Relaxed structures from a DFT study of atomic Zn adsorbed on Ir(111)

They can include metastable forms and reference structures, such as a clean host or a free molecule. Learned potentials proposed many of the starting structures, and made any amorphous part.

A slab (Ir96Zn), relaxed in rev-vdW-DF2 with the first 64 atoms held:
97
Lattice="10.9144 0 0 -5.4572 9.4522 0 0 0 27.5" pbc="T T F"
Ir 1.364 0.788 6
Ir 4.093 0.788 6
Ir 6.822 0.788 6
Ir 9.55 0.788 6
Ir 0 3.151 6
Ir 2.729 3.151 6
Ir 5.457 3.151 6
Ir 8.186 3.151 6
Ir -1.364 5.514 6
Ir 1.364 5.514 6
Ir 4.093 5.514 6
Ir 6.822 5.514 6
Ir -2.729 7.877 6
Ir 0 7.877 6
Ir 2.729 7.877 6
Ir 5.457 7.877 6
Ir 0 0 8.228
Ir 2.729 0 8.228
Ir 5.457 0 8.228
Ir 8.186 0 8.228
Ir -1.364 2.363 8.228
Ir 1.364 2.363 8.228
Ir 4.093 2.363 8.228
Ir 6.822 2.363 8.228
Ir -2.729 4.726 8.228
Ir 0 4.726 8.228
Ir 2.729 4.726 8.228
Ir 5.457 4.726 8.228
Ir -4.093 7.089 8.228
Ir -1.364 7.089 8.228
Ir 1.364 7.089 8.228
Ir 4.093 7.089 8.228
Ir 0 1.575 10.456
Ir 2.729 1.575 10.456
Ir 5.457 1.575 10.456
Ir 8.186 1.575 10.456
Ir -1.364 3.938 10.456
Ir 1.364 3.938 10.456
Ir 4.093 3.938 10.456
Ir 6.822 3.938 10.456
Ir -2.729 6.301 10.456
Ir 0 6.301 10.456
Ir 2.729 6.301 10.456
Ir 5.457 6.301 10.456
Ir -4.093 8.665 10.456
Ir -1.364 8.665 10.456
Ir 1.364 8.665 10.456
Ir 4.093 8.665 10.456
Ir 1.364 0.788 12.684
Ir 4.093 0.788 12.684
Ir 6.822 0.788 12.684
Ir 9.55 0.788 12.684
Ir 0 3.151 12.684
Ir 2.729 3.151 12.684
Ir 5.457 3.151 12.684
Ir 8.186 3.151 12.684
Ir -1.364 5.514 12.684
Ir 1.364 5.514 12.684
Ir 4.093 5.514 12.684
Ir 6.822 5.514 12.684
Ir -2.729 7.877 12.684
Ir 0 7.877 12.684
Ir 2.729 7.877 12.684
Ir 5.457 7.877 12.684
Ir 8.191 0.003 14.903
Ir -1.363 2.368 14.905
Ir 1.369 2.36 14.9
Ir 4.099 2.361 14.898
Ir 6.834 2.369 14.906
Ir -2.722 4.723 14.926
Ir -0.004 4.722 14.905
Ir 2.734 4.722 14.903
Ir 5.471 4.723 14.907
Ir -4.084 7.079 14.907
Ir -1.363 7.076 14.906
Ir 1.364 7.083 14.903
Ir 4.1 7.085 14.906
Ir -5.451 9.45 14.903
Ir -2.724 9.448 14.898
Ir 0.004 9.45 14.904
Ir 0.018 1.559 17.085
Ir 2.744 1.566 17.082
Ir 5.464 1.561 17.085
Ir 8.2 1.55 17.082
Ir -1.295 3.898 17.112
Ir 1.387 3.931 17.085
Ir 4.097 3.928 17.084
Ir 6.78 3.904 17.111
Ir 0.028 6.302 17.082
Ir 2.739 6.294 17.084
Ir 5.452 6.304 17.081
Ir -2.719 6.355 17.111
Ir -4.082 8.667 17.084
Ir -1.348 8.666 17.085
Ir 1.377 8.657 17.083
Ir 4.104 8.659 17.084
Zn -2.712 4.716 19.073

A slab (Ir96Zn), relaxed in rev-vdW-DF2 with the first 64 atoms held:
97
Lattice="10.9144 0 0 -5.4572 9.4522 0 0 0 27.5" pbc="T T F"
Ir 1.364 0.788 6
Ir 4.093 0.788 6
Ir 6.822 0.788 6
Ir 9.55 0.788 6
Ir 0 3.151 6
Ir 2.729 3.151 6
Ir 5.457 3.151 6
Ir 8.186 3.151 6
Ir -1.364 5.514 6
Ir 1.364 5.514 6
Ir 4.093 5.514 6
Ir 6.822 5.514 6
Ir -2.729 7.877 6
Ir 0 7.877 6
Ir 2.729 7.877 6
Ir 5.457 7.877 6
Ir 0 0 8.228
Ir 2.729 0 8.228
Ir 5.457 0 8.228
Ir 8.186 0 8.228
Ir -1.364 2.363 8.228
Ir 1.364 2.363 8.228
Ir 4.093 2.363 8.228
Ir 6.822 2.363 8.228
Ir -2.729 4.726 8.228
Ir 0 4.726 8.228
Ir 2.729 4.726 8.228
Ir 5.457 4.726 8.228
Ir -4.093 7.089 8.228
Ir -1.364 7.089 8.228
Ir 1.364 7.089 8.228
Ir 4.093 7.089 8.228
Ir 0 1.575 10.456
Ir 2.729 1.575 10.456
Ir 5.457 1.575 10.456
Ir 8.186 1.575 10.456
Ir -1.364 3.938 10.456
Ir 1.364 3.938 10.456
Ir 4.093 3.938 10.456
Ir 6.822 3.938 10.456
Ir -2.729 6.301 10.456
Ir 0 6.301 10.456
Ir 2.729 6.301 10.456
Ir 5.457 6.301 10.456
Ir -4.093 8.665 10.456
Ir -1.364 8.665 10.456
Ir 1.364 8.665 10.456
Ir 4.093 8.665 10.456
Ir 1.364 0.788 12.684
Ir 4.093 0.788 12.684
Ir 6.822 0.788 12.684
Ir 9.55 0.788 12.684
Ir 0 3.151 12.684
Ir 2.729 3.151 12.684
Ir 5.457 3.151 12.684
Ir 8.186 3.151 12.684
Ir -1.364 5.514 12.684
Ir 1.364 5.514 12.684
Ir 4.093 5.514 12.684
Ir 6.822 5.514 12.684
Ir -2.729 7.877 12.684
Ir 0 7.877 12.684
Ir 2.729 7.877 12.684
Ir 5.457 7.877 12.684
Ir 0.001 0.005 14.905
Ir 8.198 0.006 14.907
Ir -1.359 2.359 14.926
Ir 1.36 2.359 14.905
Ir 4.097 2.358 14.904
Ir 6.835 2.36 14.907
Ir -2.72 4.716 14.906
Ir 0.001 4.712 14.906
Ir 2.728 4.72 14.903
Ir 5.463 4.722 14.906
Ir -4.087 7.086 14.903
Ir -1.36 7.085 14.898
Ir 1.367 7.087 14.904
Ir 4.097 7.092 14.902
Ir -2.724 9.449 14.9
Ir 0.005 9.45 14.898
Ir 0.069 1.535 17.113
Ir 8.145 1.541 17.112
Ir 2.751 1.568 17.085
Ir 5.461 1.565 17.083
Ir 1.392 3.94 17.082
Ir 4.102 3.931 17.084
Ir 6.816 3.941 17.082
Ir -1.357 3.991 17.112
Ir -2.718 6.304 17.084
Ir 0.016 6.303 17.085
Ir 2.741 6.294 17.082
Ir 5.468 6.296 17.084
Ir -4.075 8.648 17.085
Ir 4.106 8.64 17.082
Ir -1.349 8.656 17.082
Ir 1.371 8.65 17.085
Zn -1.346 2.352 19.074

A slab (Ir96Zn), relaxed in rev-vdW-DF2 with the first 64 atoms held:
97
Lattice="10.9144 0 0 -5.4572 9.4522 0 0 0 27.5" pbc="T T F"
Ir 1.364 0.788 6
Ir 4.093 0.788 6
Ir 6.822 0.788 6
Ir 9.55 0.788 6
Ir 0 3.151 6
Ir 2.729 3.151 6
Ir 5.457 3.151 6
Ir 8.186 3.151 6
Ir -1.364 5.514 6
Ir 1.364 5.514 6
Ir 4.093 5.514 6
Ir 6.822 5.514 6
Ir -2.729 7.877 6
Ir 0 7.877 6
Ir 2.729 7.877 6
Ir 5.457 7.877 6
Ir 0 0 8.228
Ir 2.729 0 8.228
Ir 5.457 0 8.228
Ir 8.186 0 8.228
Ir -1.364 2.363 8.228
Ir 1.364 2.363 8.228
Ir 4.093 2.363 8.228
Ir 6.822 2.363 8.228
Ir -2.729 4.726 8.228
Ir 0 4.726 8.228
Ir 2.729 4.726 8.228
Ir 5.457 4.726 8.228
Ir -4.093 7.089 8.228
Ir -1.364 7.089 8.228
Ir 1.364 7.089 8.228
Ir 4.093 7.089 8.228
Ir 0 1.575 10.456
Ir 2.729 1.575 10.456
Ir 5.457 1.575 10.456
Ir 8.186 1.575 10.456
Ir -1.364 3.938 10.456
Ir 1.364 3.938 10.456
Ir 4.093 3.938 10.456
Ir 6.822 3.938 10.456
Ir -2.729 6.301 10.456
Ir 0 6.301 10.456
Ir 2.729 6.301 10.456
Ir 5.457 6.301 10.456
Ir -4.093 8.665 10.456
Ir -1.364 8.665 10.456
Ir 1.364 8.665 10.456
Ir 4.093 8.665 10.456
Ir 1.364 0.788 12.684
Ir 4.093 0.788 12.684
Ir 6.822 0.788 12.684
Ir 9.55 0.788 12.684
Ir 0 3.151 12.684
Ir 2.729 3.151 12.684
Ir 5.457 3.151 12.684
Ir 8.186 3.151 12.684
Ir -1.364 5.514 12.684
Ir 1.364 5.514 12.684
Ir 4.093 5.514 12.684
Ir 6.822 5.514 12.684
Ir -2.729 7.877 12.684
Ir 0 7.877 12.684
Ir 2.729 7.877 12.684
Ir 5.457 7.877 12.684
Ir -1.361 2.364 14.903
Ir 1.37 2.36 14.9
Ir 4.1 2.366 14.902
Ir 6.828 2.369 14.903
Ir -2.729 4.726 14.911
Ir 0.001 4.723 14.903
Ir 2.738 4.723 14.902
Ir 5.469 4.727 14.912
Ir -4.088 7.078 14.912
Ir -1.366 7.08 14.903
Ir 1.369 7.086 14.901
Ir 4.103 7.084 14.907
Ir -5.449 9.445 14.902
Ir -2.727 9.444 14.902
Ir 0.004 9.45 14.9
Ir 2.733 9.45 14.901
Ir 0.013 1.568 17.082
Ir 2.74 1.568 17.084
Ir 5.465 1.561 17.08
Ir 8.202 1.56 17.082
Ir -1.337 3.922 17.087
Ir 1.377 3.93 17.082
Ir 4.089 3.922 17.086
Ir 6.834 3.885 17.112
Ir -2.676 6.317 17.112
Ir 0.021 6.295 17.082
Ir 2.729 6.295 17.081
Ir 5.425 6.32 17.112
Ir -4.081 8.676 17.086
Ir -1.348 8.664 17.08
Ir 1.372 8.66 17.082
Ir 4.099 8.667 17.081
Zn 6.83 5.509 19.093
